Relaxed crystal structures

Na6(SO4)2ClF (Fm-3m), relaxed in HSE06:
{"group": "Fm-3m", "cell": {"a": 10.101}, "sites": [["Na", "24e", 0.2783, 0, 0], ["S", "8c", 0.25, 0.25, 0.25], ["Cl", "4a", 0, 0, 0], ["O", "32f", 0.3344, 0.3344, 0.3344], ["F", "4b", 0.5, 0.5, 0.5]]}

Na2SO4 (Cmcm), relaxed in HSE06:
{"group": "Cmcm", "cell": {"a": 5.669, "b": 8.964, "c": 6.949}, "sites": [["Na", "4a", 0, 0, 0], ["Na", "4c", 0, 0.6859, 0.25], ["S", "4c", 0, 0.3491, 0.25], ["O", "8g", 0.2125, 0.446, 0.25], ["O", "8f", 0, 0.2546, 0.0777]]}

Na2SO4 (I-42m), relaxed in HSE06:
{"group": "I-42m", "cell": {"a": 5.402, "c": 7.76}, "sites": [["S", "2a", 0, 0, 0], ["Na", "4d", 0, 0.5, 0.25], ["O", "8i", 0.1588, 0.1588, 0.1085]]}

Na3Li(SO4)2 (P-4), relaxed in HSE06:
{"group": "P-4", "cell": {"a": 5.238, "c": 7.643}, "sites": [["Li", "1a", 0, 0, 0], ["Na", "1b", 0, 0, 0.5], ["Na", "1c", 0.5, 0.5, 0], ["Na", "1d", 0.5, 0.5, 0.5], ["S", "2g", 0, 0.5, 0.2318], ["O", "4h", 0.1445, 0.3184, 0.122], ["O", "4h", 0.1761, 0.6492, 0.3427]]}

Na3Li(SO4)2 (C2), relaxed in PBEsol:
{"group": "C2", "cell": {"a": 7.412, "b": 7.459, "c": 7.344, "beta": 91.13}, "sites": [["Li", "2a", 0, 0, 0], ["Na", "2a", 0, 0.4207, 0], ["Na", "2b", 0, 0.0118, 0.5], ["Na", "2b", 0, 0.4849, 0.5], ["S", "4c", 0.7368, 0.2351, 0.2412], ["O", "4c", 0.9188, 0.1531, 0.2096], ["O", "4c", 0.5943, 0.0964, 0.2338], ["O", "4c", 0.7411, 0.3175, 0.4271], ["O", "4c", 0.7043, 0.3742, 0.0999]]}

Na4Li(SO4)2F (I-4), relaxed in HSE06:
{"group": "I-4", "cell": {"a": 4.871, "c": 17.166}, "sites": [["F", "2a", 0, 0, 0], ["Li", "2c", 0, 0.5, 0.25], ["Na", "4e", 0, 0, 0.1403], ["Na", "4f", 0, 0.5, 0.0024], ["S", "4e", 0, 0, 0.6438], ["O", "8g", 0.3459, 0.3075, 0.0939], ["O", "8g", 0.3026, 0.6514, 0.1928]]}

Na3Ca(SO4)2F (Fmm2), relaxed in PBEsol:
{"group": "Fmm2", "cell": {"a": 7.043, "b": 6.887, "c": 16.277}, "sites": [["F", "4a", 0, 0, 0.01], ["Ca", "4a", 0, 0, 0.1505], ["Na", "4a", 0, 0, 0.8153], ["Na", "8b", 0.25, 0.25, 0.9823], ["S", "4a", 0, 0, 0.6319], ["S", "4a", 0, 0, 0.3377], ["O", "8d", 0.1741, 0, 0.5794], ["O", "8c", 0, 0.1757, 0.6842], ["O", "8d", 0.1706, 0, 0.2839], ["O", "8c", 0, 0.1765, 0.3914]]}

Na3Ca(SO4)2F (I222), relaxed in PBEsol:
{"group": "I222", "cell": {"a": 4.712, "b": 5.08, "c": 17.145}, "sites": [["F", "2a", 0, 0, 0], ["Ca", "2b", 0.5, 0, 0], ["Na", "2d", 0, 0.5, 0], ["Na", "4i", 0, 0, 0.1851], ["S", "4i", 0, 0, 0.6396], ["O", "8k", 0.3369, 0.3154, 0.087], ["O", "8k", 0.303, 0.6525, 0.1882]]}

Na3Sr(SO4)2F (Fmm2), relaxed in PBEsol:
{"group": "Fmm2", "cell": {"a": 7.089, "b": 7.152, "c": 16.479}, "sites": [["F", "4a", 0, 0, 0.005], ["Sr", "4a", 0, 0, 0.1538], ["Na", "4a", 0, 0, 0.8205], ["Na", "8b", 0.25, 0.25, 0.9842], ["S", "4a", 0, 0, 0.6344], ["S", "4a", 0, 0, 0.3463], ["O", "8d", 0.172, 0, 0.5818], ["O", "8c", 0, 0.1682, 0.6866], ["O", "8d", 0.1704, 0, 0.2935], ["O", "8c", 0, 0.1706, 0.3988]]}

Na3Ca(SO4)2F (Fmm2), relaxed in HSE06:
{"group": "Fmm2", "cell": {"a": 7.08, "b": 6.91, "c": 16.394}, "sites": [["F", "4a", 0, 0, 0.01], ["Ca", "4a", 0, 0, 0.1502], ["Na", "4a", 0, 0, 0.8125], ["Na", "8b", 0.25, 0.25, 0.9811], ["S", "4a", 0, 0, 0.6298], ["S", "4a", 0, 0, 0.3377], ["O", "8d", 0.1714, 0, 0.5784], ["O", "8c", 0, 0.1736, 0.6813], ["O", "8d", 0.1682, 0, 0.2848], ["O", "8c", 0, 0.1743, 0.3904]]}
